Relaxed surfaces of ScZr3Sb2 (P4/nmm)

Miller indices refer to the conventional cell with roughly a = 4.1 Å, c = 16.0 Å. A slab's termination, or an adsorbate's site, needn't be the most stable one. Unless it was free, the lattice is the bulk crystal's, which may come from another functional.

A (112) slab (16 Sb, 8 Sc and 24 Zr atoms), relaxed in r2SCAN:
48
Lattice="5.8685 0 0 0 16.9651 0 0 0 24.4864" pbc="T T F"
Sb 0 12.87 7.381
Sb 0 4.434 7.453
Sc 2.934 13.285 7.89
Zr 2.934 4.826 8.093
Zr 1.428 10.286 8.114
Zr 4.441 10.286 8.114
Zr 1.45 1.906 8.171
Zr 4.419 1.906 8.171
Sb 2.934 7.705 8.496
Sb 2.934 16.174 8.505
Sc 0 15.582 8.621
Zr 0 7.105 8.688
Sb 2.934 11.785 10.322
Sb 2.934 3.235 10.432
Zr 0 3.851 10.446
Sc 0 12.312 10.377
Zr 1.469 0.666 10.876
Zr 4.399 0.666 10.876
Zr 1.476 9.158 10.862
Zr 4.393 9.158 10.862
Zr 2.934 6.109 11.137
Sc 2.934 14.595 11.233
Sb 0 6.597 11.527
Sb 0 15.027 11.486
Sb 0 2.248 12.959
Sb 0 10.783 13
Zr 2.934 2.736 13.349
Sc 2.934 11.215 13.254
Zr 1.469 8.179 13.61
Zr 4.399 8.179 13.61
Zr 1.476 16.652 13.625
Zr 4.393 16.652 13.625
Zr 0 4.994 14.04
Sb 2.934 5.61 14.054
Sc 0 13.498 14.109
Sb 2.934 14.025 14.164
Zr 0 1.74 15.798
Sc 0 10.228 15.865
Sb 2.934 1.14 15.99
Sb 2.934 9.636 15.981
Zr 1.45 6.939 16.316
Zr 4.419 6.939 16.316
Zr 2.934 4.019 16.393
Zr 1.428 15.524 16.372
Zr 4.441 15.524 16.372
Sc 2.934 12.525 16.596
Sb 0 4.411 17.033
Sb 0 12.94 17.106

A (001) slab (4 Sb, 2 Sc and 6 Zr atoms), relaxed in r2SCAN:
12
Lattice="4.1497 0 0 0 4.1497 0 0 0 28.4919" pbc="T T F"
Sc 3.112 3.112 7.736
Sb 1.037 1.037 7.971
Zr 3.112 1.037 10.279
Zr 1.037 3.112 10.279
Sb 1.037 1.037 12.483
Zr 3.112 3.112 13.071
Zr 1.037 1.037 15.421
Sb 3.112 3.112 16.009
Zr 3.112 1.037 18.213
Zr 1.037 3.112 18.213
Sb 3.112 3.112 20.521
Sc 1.037 1.037 20.756

A (113) slab (16 Sb, 8 Sc and 24 Zr atoms), relaxed in r2SCAN:
48
Lattice="5.8685 0 0 2.9343 18.1896 0 0 0 24.4199" pbc="T T F"
Sb 5.869 3.51 7.471
Sb 5.869 16.395 7.66
Zr 1.447 0.901 7.788
Zr 4.422 0.901 7.788
Sc 2.934 16.106 7.76
Zr 2.934 3.785 8.162
Sb 5.869 11.716 8.67
Sb 2.934 6.515 9.078
Zr 4.448 9.091 9.079
Zr 7.289 9.091 9.079
Zr 5.869 5.917 9.151
Sc 2.934 12.017 9.26
Sc 5.869 14.324 10.062
Sb 2.934 1.849 10.219
Zr 4.406 17.42 10.243
Zr 7.331 17.42 10.243
Zr 5.869 2.459 10.346
Sb 2.934 14.729 10.367
Zr 2.934 4.544 11.423
Sb 2.934 10.238 11.498
Zr 1.473 7.592 11.636
Zr 4.395 7.592 11.636
Sc 5.869 10.746 11.597
Sb 5.869 4.962 11.871
Sb 5.869 0.447 12.548
Sc 2.934 12.853 12.823
Zr 4.408 16.007 12.784
Zr 7.33 16.007 12.784
Sb 5.869 13.361 12.922
Zr 2.934 0.866 12.997
Zr 5.869 2.95 14.074
Sb 5.869 8.87 14.053
Sb 2.934 3.561 14.201
Zr 1.472 6.179 14.177
Zr 4.397 6.179 14.177
Sc 2.934 9.275 14.358
Sc 5.869 11.582 15.16
Zr 4.355 14.508 15.341
Zr 7.382 14.508 15.341
Sb 5.869 17.084 15.342
Zr 2.934 17.682 15.269
Sb 2.934 11.883 15.75
Zr 2.934 1.624 16.257
Zr 1.447 4.508 16.632
Zr 4.422 4.508 16.632
Sc 5.869 7.493 16.66
Sb 2.934 7.204 16.76
Sb 5.869 1.899 16.949

A (100) slab (12 Sb, 6 Sc and 18 Zr atoms), relaxed in r2SCAN:
36
Lattice="4.1497 0 0 0 15.9177 0 0 0 25.3742" pbc="T T F"
Sb 3.112 14.204 7.344
Sb 3.112 9.761 7.4
Zr 1.037 11.98 7.373
Zr 1.037 4.209 7.489
Sc 3.112 1.358 7.576
Zr 3.112 6.829 7.876
Sc 1.037 14.734 9.436
Zr 1.037 9.116 9.484
Zr 3.112 11.983 9.478
Sb 1.037 1.796 9.568
Zr 3.112 4.023 9.614
Sb 1.037 6.187 9.754
Sb 3.112 9.752 11.548
Zr 1.037 11.953 11.542
Sb 3.112 14.231 11.563
Sc 3.112 1.256 11.673
Zr 1.037 3.96 11.754
Zr 3.112 6.803 11.779
Zr 1.037 9.115 13.595
Zr 3.112 11.958 13.62
Sc 1.037 14.661 13.701
Sb 1.037 1.687 13.811
Zr 3.112 3.965 13.832
Sb 1.037 6.166 13.826
Sb 3.112 9.731 15.62
Zr 1.037 11.895 15.761
Sb 3.112 14.122 15.806
Sc 3.112 1.184 15.938
Zr 1.037 3.935 15.896
Zr 3.112 6.802 15.89
Zr 1.037 9.089 17.498
Sc 1.037 14.56 17.798
Zr 3.112 11.709 17.885
Sb 1.037 1.713 18.03
Zr 3.112 3.938 18.001
Sb 1.037 6.157 17.974

A (212) slab (24 Sb, 12 Sc and 36 Zr atoms), relaxed in r2SCAN:
72
Lattice="9.279 0 0 1.8558 16.3447 0 0 0 25.7232" pbc="T T F"
Sb 1.544 2.86 7.425
Sb 7.131 7.524 8.193
Zr 7.127 10.448 8.229
Zr 4.999 13.125 8.188
Zr 9.012 5.204 8.25
Sb 9.944 11.142 8.33
Sc 1.452 0.104 8.37
Zr 2.458 5.373 8.64
Sc 4.132 2.428 8.711
Zr 8.005 13.391 8.864
Sb 6.115 15.866 9.006
Sb 6.963 3.185 9.226
Zr 9.74 8.37 9.275
Zr 5.198 5.598 9.442
Zr 1.571 13.708 9.55
Zr 3.31 10.894 9.689
Sb 3.336 7.969 9.83
Sc 6.978 0.3 9.959
Sc 0.519 2.966 10.33
Sb 6.021 11.703 10.494
Zr 7.778 5.865 10.735
Zr 4.146 14.07 10.735
Zr 6.079 8.756 10.791
Sb 0.44 0.096 11.029
Sb 3.273 3.704 11.103
Zr 8.87 11.27 11.219
Zr 1.403 6.068 11.424
Zr 6.947 14.304 11.524
Sc 3.232 0.799 11.797
Sb 8.806 8.42 11.996
Sc 6.02 3.395 12.093
Sb 2.301 12.118 12.096
Zr 4.248 6.299 12.266
Zr 9.741 14.443 12.28
Zr 2.39 9.185 12.482
Sb 6.037 0.546 12.777
Sb 8.809 4.09 12.946
Zr 5.033 11.795 13.241
Zr 6.962 6.537 13.443
Zr 3.175 14.681 13.457
Sc 8.826 1.24 13.63
Sb 5.123 8.862 13.627
Sb 7.896 12.56 13.727
Sc 2.335 3.836 13.927
Zr 9.755 6.676 14.199
Zr 6.02 14.913 14.299
Zr 7.833 9.71 14.505
Sb 2.294 0.932 14.62
Sb 5.127 4.54 14.695
Zr 10.623 12.224 14.932
Zr 3.278 6.91 14.988
Zr 8.924 15.115 14.988
Sb 1.402 9.278 15.229
Sc 5.049 1.67 15.394
Sc 7.869 4.335 15.765
Sb 4.088 13.011 15.893
Zr 4.113 10.086 16.034
Zr 5.853 7.272 16.173
Zr 2.226 15.382 16.282
Zr 6.962 12.611 16.448
Sb 7.883 1.451 16.498
Sb 1.309 5.114 16.718
Zr 8.697 7.589 16.859
Sc 1.436 2.207 17.012
Zr 4.965 15.607 17.084
Sc 4.116 4.532 17.354
Sb 6.758 9.838 17.393
Zr 2.424 7.855 17.536
Zr 9.575 10.532 17.494
Sb 9.571 13.457 17.53
Zr 7.69 15.776 17.473
Sb 4.023 1.776 18.298

A (213) slab (24 Sb, 12 Sc and 36 Zr atoms), relaxed in r2SCAN:
72
Lattice="9.279 0 0 -1.8558 16.8633 0 0 0 25.5047" pbc="T T F"
Zr 5.197 13.57 7.818
Sb 1.564 3.349 8.05
Sc 8.235 2.359 8.058
Zr 7.124 10.947 8.13
Sb 0.66 11.678 8.145
Sb 7.058 8.058 8.417
Sb 6.129 16.42 8.362
Zr -1.339 13.931 8.456
Zr -0.268 5.833 8.701
Zr 2.461 6.003 9.07
Zr 1.494 14.317 9.217
Sc 1.342 0.601 9.373
Zr 0.41 9.025 9.393
Sc 4.121 3.083 9.462
Zr 3.316 11.607 9.509
Sb 6.892 3.95 9.934
Zr 5.098 6.329 9.941
Sb 3.29 8.716 10.02
Sb 4.212 0.29 10.119
Zr 4.201 14.774 10.217
Sb 6.056 12.409 10.292
Sc 0.476 3.695 10.927
Zr 6.046 9.547 10.903
Sc 7.025 1.134 10.967
Zr -0.359 12.104 11.019
Zr 6.966 15.135 11.039
Zr 7.74 6.713 11.093
Sb 3.223 4.559 11.729
Zr 1.358 6.953 11.738
Sb 2.334 13.036 11.813
Zr 0.508 15.39 11.795
Sb 0.488 0.99 12.104
Sb -0.499 9.361 12.109
Zr 2.358 10.165 12.518
Sc 3.303 1.753 12.701
Zr 4.152 7.278 12.669
Sc 5.976 4.374 12.804
Zr 3.271 15.712 12.835
Zr 5.065 12.825 12.987
Sb -0.488 5.137 13.401
Sb -1.357 13.629 13.395
Zr 6.915 7.6 13.71
Sb 5.089 9.954 13.692
Sb 6.056 1.567 13.776
Zr 6.065 16.038 13.767
Zr -0.317 16.277 14.412
Sc 2.254 4.993 14.538
Zr 0.457 7.855 14.466
Zr 7.782 10.887 14.486
Sc 8.803 2.432 14.578
Zr 1.377 13.443 14.602
Sb 1.367 10.581 15.213
Zr 3.222 8.216 15.287
Sb 5.067 5.837 15.386
Sb 4.133 14.274 15.485
Sb 2.387 2.177 15.571
Zr 2.325 16.661 15.563
Sc 5.158 3.044 16.043
Zr 4.107 11.383 15.995
Sc 7.937 5.526 16.132
Zr 7.013 13.965 16.112
Zr 5.929 8.673 16.288
Zr 6.818 0.124 16.435
Zr 0.268 0.294 16.804
Zr -0.516 9.059 17.049
Sb 1.294 6.57 17.143
Sb 0.365 14.933 17.088
Sc 1.044 3.768 17.447
Sb 6.763 11.312 17.36
Zr 0.299 12.044 17.375
Sb 7.715 2.777 17.455
Zr 2.227 9.42 17.686

A (312) slab (32 Sb, 16 Sc and 48 Zr atoms), relaxed in r2SCAN:
96
Lattice="13.1224 0 0 5.249 16.1326 0 0 0 25.9191" pbc="T T F"
Sb 4.657 2.312 7.494
Sb 13.869 6.864 8.054
Zr 11.685 12.373 8.074
Zr 2.705 4.607 8.243
Zr 13.826 9.799 8.224
Sc 9.721 15.593 8.271
Sb 3.467 10.559 8.693
Sb 13.762 2.552 8.818
Zr 11.799 4.821 8.841
Zr 5.398 4.765 8.933
Sc 7.094 1.903 9.046
Zr 7.781 12.889 9.137
Sb 9.929 7.142 9.191
Zr 14.559 12.738 9.18
Sb 12.52 15.113 9.188
Zr 9.991 10.066 9.315
Sc 6.111 15.756 9.309
Zr 3.188 7.734 9.482
Sb 9.843 2.714 9.85
Zr 4.246 13.033 10.146
Sc 3.293 2.226 10.232
Zr 8.045 5.076 10.183
Sb 5.99 7.338 10.356
Zr 5.888 10.268 10.391
Sb 12.478 10.897 10.436
Zr 12.468 7.96 10.539
Zr 10.431 13.135 10.498
Sc 15.08 15.926 10.507
Zr 14.199 5.08 10.551
Sb 8.525 15.445 10.848
Sb 5.901 3 11.368
Zr 15.204 10.446 11.426
Sc 12.386 2.477 11.468
Zr 3.874 5.286 11.517
Zr 10.637 5.26 11.528
Sb 8.475 11.102 11.531
Zr 8.581 8.142 11.712
Zr 13.086 13.446 11.704
Zr 6.543 13.39 11.808
Sc 5.93 0.065 11.885
Sb 17.729 15.698 11.878
Sb 15.028 7.564 12.056
Sc 8.583 2.704 12.593
Sb 1.912 3.161 12.728
Sb 4.591 11.331 12.721
Zr 15.797 13.578 12.716
Zr 6.545 5.549 12.769
Zr 4.688 8.373 12.92
Zr 11.059 10.749 12.999
Zr 9.202 13.572 13.15
Zr 13.073 5.544 13.203
Sb 11.156 7.791 13.198
Sb 13.835 15.96 13.191
Sc 1.915 0.285 13.326
Sb 13.841 11.557 13.863
Sc 4.568 2.924 14.034
Sb 11.14 3.423 14.041
Zr 9.204 5.732 14.111
Zr 2.661 5.676 14.215
Zr 7.165 10.979 14.207
Sb 7.272 8.019 14.388
Zr 11.873 13.835 14.402
Zr 5.109 13.861 14.391
Sc 11.234 0.511 14.452
Zr 13.666 8.675 14.493
Sb 9.846 16.121 14.551
Sb 7.222 3.677 15.071
Sc 13.79 3.196 15.412
Zr 5.316 5.987 15.421
Zr 16.401 11.162 15.38
Zr 14.67 14.042 15.368
Sb 3.269 8.224 15.483
Zr 9.859 8.854 15.528
Sb 9.757 11.783 15.563
Sc 7.205 0.762 15.687
Zr 7.701 14.045 15.736
Zr 11.501 6.088 15.773
Sb 0.655 0.274 16.069
Zr 12.559 11.387 16.437
Sc 9.636 3.365 16.611
Zr 5.756 9.055 16.604
Sb 3.227 4.008 16.731
Zr 14.31 6.383 16.739
Sb 5.818 11.98 16.728
Zr 7.966 6.233 16.782
Sc 3.404 1.086 16.873
Zr 10.349 14.356 16.986
Sb 9.858 0.437 17.101
Zr 17.07 14.301 17.078
Sb 12.28 8.562 17.226
Sc 6.026 3.528 17.648
Zr 15.044 9.322 17.696
Zr 13.042 14.514 17.676
Zr 4.062 6.749 17.845
Sb 15.001 12.258 17.865
Sb 5.841 0.677 18.425

A (211) slab (24 Sb, 12 Sc and 36 Zr atoms), relaxed in r2SCAN:
72
Lattice="9.279 0 0 -3.7116 16.0255 0 0 0 26.0618" pbc="T T F"
Zr 3.514 4.469 7.987
Sb 4.359 14.634 8.049
Sc 7.981 1.489 8.072
Sb 1.533 6.68 8.095
Zr 6.169 4.454 8.27
Zr 1.508 9.572 8.377
Sb 1.491 2.282 8.55
Sb 4.338 10.238 8.609
Zr -0.535 12.255 8.678
Zr -0.406 4.59 9.077
Zr 2.427 12.506 9.243
Sc -2.372 15.446 9.235
Zr 4.164 7.399 9.27
Sc 4.195 1.908 9.746
Sb 7.024 6.921 9.764
Sb 0.479 14.924 9.829
Zr -2.227 9.855 9.902
Zr 5.238 12.654 10.095
Zr 2.199 4.734 10.409
Sb 6.957 2.514 10.513
Zr 0.495 7.612 10.792
Sb 0.494 10.577 10.788
Sc 3.313 15.558 10.751
Zr 5.097 4.849 11.14
Zr -1.391 12.875 11.332
Sc 0.451 2.092 11.438
Zr 3.325 10.032 11.497
Sb -3.247 15.209 11.93
Zr 7.939 4.981 11.952
Sb 3.225 7.12 11.969
Zr 1.431 13.049 12.066
Sb 3.225 2.704 12.436
Sb 6.031 10.802 12.435
Zr 6.082 7.836 12.524
Sc -0.466 15.801 12.716
Zr 4.196 13.094 12.918
Zr 1.371 5.08 13.144
Sc 6.033 2.374 13.345
Zr -0.515 10.338 13.538
Sb -0.464 7.373 13.627
Sb 2.343 15.471 13.626
Zr 4.137 5.126 13.996
Sb -0.465 2.966 14.132
Sb 2.342 11.054 14.093
Zr -2.371 13.194 14.11
Sc 8.828 0.057 14.624
Zr 2.242 8.143 14.565
Zr 6.959 5.299 14.73
Zr 0.471 13.325 14.921
Sc 2.254 2.616 15.311
Sb 5.073 7.598 15.273
Zr 5.072 10.562 15.27
Sb -1.39 15.661 15.549
Zr 3.368 13.441 15.653
Zr 0.33 5.52 15.967
Sb 5.089 3.25 16.233
Zr -1.484 8.319 16.16
Sc 5.084 0.241 16.315
Sb -1.457 11.254 16.298
Sc 7.94 2.729 16.827
Zr 3.14 5.669 16.819
Zr 1.404 10.775 16.792
Zr 5.974 13.585 16.985
Zr 6.103 5.92 17.384
Sb 1.23 7.937 17.453
Sb 4.076 15.892 17.512
Zr 4.059 8.602 17.685
Zr -0.601 13.72 17.792
Sc 1.298 0.66 17.99
Sb 1.209 3.54 18.013
Sb 4.035 11.495 17.967
Zr 2.053 13.706 18.075

A (111) slab (16 Sb, 8 Sc and 24 Zr atoms), relaxed in r2SCAN with the first 19 atoms held:
48
Lattice="5.8685 0 0 2.9343 16.1859 0 0 0 26.1353" pbc="T T F"
Zr 5.869 5.353 10.898
Zr 2.934 7.641 11.32
Sb 5.869 8.241 11.43
Zr 1.467 2.326 11.832
Zr 4.401 2.326 11.832
Sb 5.869 12.629 12.239
Sc 2.934 13.131 12.332
Sc 5.869 15.517 12.771
Sb 2.934 16.02 12.864
Zr 4.401 10.136 13.271
Zr 7.336 10.136 13.271
Sb 5.869 4.221 13.673
Zr 2.934 4.821 13.783
Zr 5.869 7.11 14.205
Sb 2.934 7.709 14.316
Zr 1.467 1.794 14.717
Zr 4.401 1.794 14.717
Sb 2.934 12.097 15.125
Sc 5.869 12.599 15.217
Zr 4.536 11.156 7.62
Zr 7.201 11.156 7.62
Sb 5.869 5.383 7.81
Zr 2.934 5.888 8.34
Sb 2.934 8.759 8.456
Zr 5.869 8.217 8.574
Zr 1.443 3.016 8.945
Zr 4.425 3.016 8.945
Sb 2.934 13.214 9.224
Sc 5.869 13.614 9.479
Sb 2.934 0.433 9.754
Sc 2.934 16.145 9.951
Zr 4.387 10.674 10.407
Zr 7.35 10.674 10.407
Sb 2.934 4.737 10.899
Sc 2.934 14.972 15.703
Sb 5.869 15.516 15.705
Zr 4.397 9.533 16.277
Zr 7.34 9.533 16.277
Zr 5.869 4.206 16.538
Sb 2.934 3.683 16.71
Zr 2.934 6.566 16.864
Sb 5.869 7.072 17.291
Zr 1.417 1.219 17.604
Zr 4.452 1.219 17.604
Sc 2.934 12.191 17.961
Sb 5.869 11.502 18.095
Sc 5.869 14.402 18.31
Sb 2.934 14.995 18.775

A (313) slab (32 Sb, 16 Sc and 48 Zr atoms), relaxed in r2SCAN:
96
Lattice="13.1224 0 0 1.3122 16.3973 0 0 0 25.8237" pbc="T T F"
Zr 11.929 12.612 7.767
Sb 4.759 2.666 7.994
Zr 13.919 10.084 8.138
Sb 0.778 7.165 8.167
Sc 11.349 1.856 8.542
Zr 2.822 5.003 8.549
Sb 3.522 10.922 8.609
Sb 12.576 15.429 8.683
Zr 1.469 13.106 8.904
Zr 7.618 13.066 8.97
Sc 5.922 16.301 8.974
Zr 11.766 5.255 9.127
Sb 0.696 2.96 9.216
Zr 9.97 10.489 9.195
Zr 5.447 5.216 9.271
Sb 9.852 7.557 9.341
Zr 3.197 8.153 9.566
Sc 7.103 2.331 9.69
Zr 4.214 13.516 9.917
Sc 0.641 0.027 10.048
Zr 10.467 13.523 10.043
Sb 8.563 15.857 10.071
Zr 5.916 10.764 10.332
Sb 12.503 11.309 10.252
Sb 9.801 3.264 10.415
Zr 7.987 5.609 10.625
Sb 5.969 7.846 10.581
Zr 12.459 8.388 10.562
Sc 3.327 2.757 10.715
Zr 1.097 5.592 10.775
Sc 9.881 0.363 11.253
Zr 2.085 11.017 11.342
Zr 13.055 13.978 11.34
Sb 8.515 11.643 11.38
Zr 6.554 13.98 11.489
Sb 4.569 16.301 11.477
Zr 3.855 5.881 11.783
Zr 10.641 5.885 11.808
Zr 8.565 8.726 11.809
Sc 12.421 3.036 11.904
Sb 5.89 3.611 11.904
Sb 1.901 8.186 12.143
Zr 2.639 14.238 12.421
Sc 5.902 0.715 12.628
Sb 4.584 11.992 12.568
Zr 9.3 14.234 12.639
Sb 12.501 0.22 12.702
Zr 11.119 11.432 12.817
Zr 4.627 9.061 13.007
Sb 1.933 3.875 13.121
Sc 8.533 3.381 13.196
Zr 6.447 6.259 13.185
Sb 11.163 8.501 13.256
Zr 13.108 6.255 13.403
Sb 13.846 12.307 13.681
Sb 8.545 0.485 13.92
Sc 2.014 1.059 13.92
Zr 7.182 11.767 14.014
Zr 5.106 14.608 14.015
Zr 11.892 14.612 14.041
Sb 11.178 4.192 14.347
Zr 9.193 6.513 14.334
Sb 7.232 8.849 14.444
Zr 2.692 6.514 14.483
Zr 13.662 9.476 14.482
Sc 4.554 3.732 14.571
Zr 1.527 14.901 15.049
Sc 11.107 1.339 15.109
Sb 9.778 12.647 15.243
Zr 7.76 14.884 15.199
Zr 3.288 12.105 15.262
Sb 4.633 0.831 15.409
Zr 9.831 9.729 15.492
Sb 3.244 9.184 15.572
Sc 0.671 4.069 15.775
Sb 7.184 4.636 15.753
Zr 5.28 6.97 15.78
Zr 11.533 6.977 15.907
Sc 7.332 1.764 16.133
Zr 12.55 12.34 16.258
Sb 5.895 12.936 16.482
Sb 0.616 1.135 16.607
Zr 5.777 10.004 16.629
Zr 10.3 15.277 16.553
Zr 3.981 15.238 16.697
Sc 9.825 4.191 16.85
Zr 1.156 7.387 16.919
Zr 8.129 7.427 16.854
Sb 3.17 5.064 17.141
Sb 12.224 9.571 17.215
Sc 3.086 2.24 17.282
Zr 12.925 15.49 17.275
Zr 1.828 10.409 17.686
Sb 1.847 13.328 17.656
Sb 9.675 1.43 17.829
Zr 3.817 7.881 18.056
